Relaxed crystal structures

WSi2 (Fddd), relaxed in r2SCAN:
{"group": "Fddd", "origin": 1, "cell": {"a": 7.868, "b": 4.549, "c": 8.954}, "sites": [["W", "8a", 0, 0, 0], ["Si", "16e", 0.3357, 0, 0]]}

YWSi (P4/nmm), relaxed in r2SCAN:
{"group": "P4/nmm", "origin": 2, "cell": {"a": 3.892, "c": 7.688}, "sites": [["W", "2a", 0.75, 0.25, 0], ["Si", "2c", 0.25, 0.25, 0.2295], ["Y", "2c", 0.25, 0.25, 0.6453]]}

W5Si6 (I4/mmm), relaxed in r2SCAN:
{"group": "I4/mmm", "cell": {"a": 3.2, "c": 29.797}, "sites": [["W", "2a", 0, 0, 0], ["W", "4e", 0, 0, 0.4463], ["W", "4e", 0, 0, 0.1845], ["Si", "4e", 0, 0, 0.0951], ["Si", "4e", 0, 0, 0.3594], ["Si", "4e", 0, 0, 0.2723]]}

W5Si6 (I4/mmm), relaxed in r2SCAN:
{"group": "I4/mmm", "cell": {"a": 3.178, "c": 30.137}, "sites": [["W", "2a", 0, 0, 0], ["W", "4e", 0, 0, 0.3706], ["W", "4e", 0, 0, 0.1855], ["Si", "4e", 0, 0, 0.4566], ["Si", "4e", 0, 0, 0.0887], ["Si", "4e", 0, 0, 0.273]]}
